Relaxed structures from a DFT study of the aqueous equilibrium [PtCl4(OH)2]²⁻ + Cl⁻ + H⁺ ⇌ [PtCl5(OH)]²⁻ + H2O

They can include metastable forms and fragments. Learned potentials proposed many of the starting structures.

A dissolved species (5 Cl, 1 H, 1 O and 1 Pt atoms, charge -2, singlet), relaxed in B3LYP-D4 in a continuum of water:
8
pbc="F F F"
Pt 0.086 -0.2 -0.18
Cl -2.144 -0.494 -0.934
Cl 0.917 -1.071 -2.241
Cl 0.049 -2.37 0.772
Cl 2.303 0.114 0.603
Cl 0.077 2.012 -1.024
O -0.62 0.525 1.574
H -0.668 1.484 1.43

A dissolved species with 12 outer waters (5 Cl, 25 H, 13 O and 1 Pt atoms, charge -2, singlet), relaxed in B3LYP-D4 in a continuum of water:
44
pbc="F F F"
Pt -2.049 -1.431 -0.149
Cl -1.269 -1.106 2.065
Cl -0.131 -2.771 -0.627
Cl -3.924 -0.094 0.31
Cl -2.763 -1.691 -2.382
Cl -3.252 -3.355 0.542
O -1.016 0.22 -0.719
H -0.872 0.131 -1.676
O 0.969 -1.226 -3.282
H 0.565 -1.716 -2.539
H 0.247 -0.682 -3.634
O 2.781 -2.709 3.897
H 2.588 -2.385 2.985
H 2.734 -3.674 3.827
O 4.139 -1.819 -0.584
H 3.768 -1.059 -1.104
H 5.024 -1.534 -0.31
O 0.949 2.901 2.083
H 1.163 2.105 1.537
H 0.754 3.584 1.404
O 2.886 0.24 -1.872
H 2.368 0.533 -1.085
H 2.223 -0.231 -2.428
O -1.663 2.127 2.582
H -1.635 1.159 2.463
H -0.717 2.407 2.514
O -1.908 2.705 -0.131
H -1.969 2.592 0.847
H -1.643 1.794 -0.43
O 1.381 0.77 0.408
H 1.683 -0.047 0.864
H 0.489 0.536 0.036
O 0.185 4.464 -0.136
H -0.6 3.862 -0.216
H -0.189 5.347 0
O 2.238 -1.713 1.384
H 1.473 -2.147 0.962
H 2.975 -1.814 0.729
O -2.116 -5.396 -1.712
H -2.529 -4.81 -1.048
H -1.29 -4.935 -1.927
O -4.344 3.399 -1.186
H -3.468 3.147 -0.8
H -4.234 4.321 -1.461

A dissolved species with 12 outer waters (5 Cl, 25 H, 13 O and 1 Pt atoms, charge -2, singlet), relaxed in B3LYP-D4 in a continuum of water:
44
pbc="F F F"
Pt -0.335 -1.357 0.512
Cl -0.023 -0.051 2.458
Cl 1.772 -2.377 0.899
Cl -2.378 -0.27 0.073
Cl -0.62 -2.645 -1.455
Cl -1.433 -3.048 1.766
O 0.565 0.109 -0.542
H 1.522 0.019 -0.411
O -2.238 -0.524 -3.499
H -2.29 -1.075 -4.295
H -1.991 -1.146 -2.788
O 0.321 0.614 -3.154
H -0.59 0.367 -3.422
H 0.351 0.388 -2.183
O 2.942 1.386 1.757
H 2.499 2.262 1.866
H 2.216 0.751 1.892
O -5.091 -3.615 4.695
H -4.782 -2.969 4.02
H -4.846 -3.217 5.543
O 1.815 2.896 -2.424
H 2.492 2.386 -1.915
H 1.268 2.202 -2.849
O 1.471 3.711 1.899
H 0.921 3.423 1.121
H 1.938 4.505 1.598
O 3.664 1.456 -0.945
H 3.404 1.428 0.006
H 3.678 0.51 -1.223
O 3.655 -1.249 -1.612
H 3.024 -1.393 -2.361
H 3.195 -1.638 -0.846
O 1.774 -1.666 -3.589
H 1.19 -2.244 -3.068
H 1.292 -0.801 -3.565
O -3.056 0.611 3.665
H -2.182 0.523 3.244
H -3.53 -0.198 3.373
O 0.059 2.77 -0.212
H 0.619 3.006 -0.985
H 0.153 1.784 -0.188
O -4.204 -1.807 2.765
H -3.389 -2.152 2.342
H -4.825 -1.666 2.033
